Relaxed structures from a DFT study of these cases:
- an inhibitor layer of methanethiol (bound by MeSH → CH3S* + ½ H2) on bare Ru(0001)
- a full inhibitor layer of methanethiol (bound by MeSH → CH3S* + ½ H2) on bare Ru(0001)

They can include metastable forms and reference structures, such as a clean host or a free molecule. Learned potentials proposed many of the starting structures, and made any amorphous part.

A slab (C9H27Ru100S9), relaxed in r2SCAN+rVV10 with the first 50 atoms held:
145
Lattice="13.485 0 0 -6.7425 11.6784 0 0 0 22.5" pbc="T T F"
Ru 0 1.557 6
Ru 2.697 1.557 6
Ru 5.394 1.557 6
Ru 8.091 1.557 6
Ru 10.788 1.557 6
Ru -1.349 3.893 6
Ru 1.348 3.893 6
Ru 4.045 3.893 6
Ru 6.742 3.893 6
Ru 9.439 3.893 6
Ru -2.697 6.229 6
Ru 0 6.229 6
Ru 2.697 6.229 6
Ru 5.394 6.229 6
Ru 8.091 6.229 6
Ru -4.046 8.564 6
Ru -1.349 8.564 6
Ru 1.348 8.564 6
Ru 4.045 8.564 6
Ru 6.742 8.564 6
Ru -5.394 10.9 6
Ru -2.697 10.9 6
Ru 0 10.9 6
Ru 2.697 10.9 6
Ru 5.394 10.9 6
Ru 1.348 0.779 8.126
Ru 4.045 0.779 8.126
Ru 6.742 0.779 8.126
Ru 9.439 0.779 8.126
Ru 12.136 0.779 8.126
Ru 0 3.114 8.126
Ru 2.697 3.114 8.126
Ru 5.394 3.114 8.126
Ru 8.091 3.114 8.126
Ru 10.788 3.114 8.126
Ru -1.349 5.45 8.126
Ru 1.348 5.45 8.126
Ru 4.045 5.45 8.126
Ru 6.742 5.45 8.126
Ru 9.439 5.45 8.126
Ru -2.697 7.786 8.126
Ru 0 7.786 8.126
Ru 2.697 7.786 8.126
Ru 5.394 7.786 8.126
Ru 8.091 7.786 8.126
Ru -4.046 10.121 8.126
Ru -1.349 10.121 8.126
Ru 1.348 10.121 8.126
Ru 4.045 10.121 8.126
Ru 6.742 10.121 8.126
Ru 10.795 1.546 10.237
Ru 5.385 1.559 10.239
Ru 8.085 1.574 10.242
Ru -1.335 3.889 10.232
Ru 4.046 3.878 10.239
Ru 9.44 3.895 10.226
Ru -2.696 6.218 10.234
Ru 2.696 6.227 10.229
Ru 5.402 6.226 10.239
Ru -4.046 8.57 10.232
Ru -1.34 8.555 10.239
Ru 4.049 8.561 10.24
Ru -5.408 10.914 10.249
Ru -2.707 10.9 10.248
Ru 0.006 10.898 10.248
Ru 2.694 10.898 10.233
Ru 5.397 10.897 10.244
Ru -0.002 1.562 10.252
Ru 2.692 1.56 10.255
Ru 1.346 3.899 10.252
Ru 6.741 3.889 10.263
Ru 0.005 6.227 10.262
Ru 8.081 6.238 10.255
Ru 1.331 8.577 10.253
Ru 6.747 8.565 10.263
Ru 1.359 0.785 12.293
Ru 4.028 0.803 12.349
Ru 6.714 0.793 12.3
Ru 9.432 0.781 12.295
Ru 12.185 0.808 12.337
Ru 2.698 3.081 12.28
Ru 8.1 3.103 12.322
Ru 10.797 3.118 12.272
Ru 5.385 3.156 12.347
Ru 1.347 5.424 12.322
Ru 6.717 5.426 12.349
Ru 9.438 5.445 12.301
Ru -1.324 5.48 12.326
Ru 4.035 5.462 12.278
Ru -2.707 7.797 12.28
Ru 2.686 7.786 12.289
Ru 5.415 7.825 12.332
Ru 8.091 7.771 12.326
Ru -4.068 10.149 12.309
Ru -1.325 10.14 12.31
Ru 1.33 10.104 12.335
Ru 4.026 10.138 12.296
Ru 0.015 3.079 12.358
Ru -0.031 7.761 12.359
Ru 6.71 10.092 12.354
S 9.552 3.902 14.014
S 2.766 6.287 14.015
S -3.965 8.633 14.016
S 2.709 10.959 14.024
S -1.286 11.658 14.063
S -0.656 1.928 14.32
S 5.739 4.413 14.302
S -0.997 6.705 14.307
S 5.744 9.064 14.312
H 1.43 0.547 14.581
H 7.3 2.706 15.146
C 0.745 1.129 15.216
H 0.52 4.974 15.185
H 7.263 7.338 15.202
C 6.707 3.51 15.58
C -0.022 5.822 15.597
C 6.739 8.203 15.604
H 1.315 1.915 15.713
H 4.413 6.451 15.726
C -3.377 8.737 15.747
H -2.292 8.823 15.705
C 10.098 3.86 15.761
H 11.187 3.86 15.75
C 3.327 6.387 15.752
H 0.055 10.706 15.789
C 3.217 11.079 15.774
C -0.744 11.448 15.799
H 4.14 11.659 15.792
H 0.308 0.444 15.946
H 7.441 8.915 16.033
H 7.348 4.222 16.1
H 0.66 6.53 16.065
H 3.393 10.072 16.149
H 6.36 0.726 16.172
H 9.726 2.942 16.214
H 2.884 7.273 16.205
H -3.833 9.611 16.213
H 5.967 3.112 16.277
H 9.704 4.737 16.274
H -0.751 5.484 16.336
H 3.014 5.482 16.272
H -3.661 7.824 16.269
H 2.428 11.581 16.334
H 6.026 7.896 16.372
H -1.588 11.1 16.392
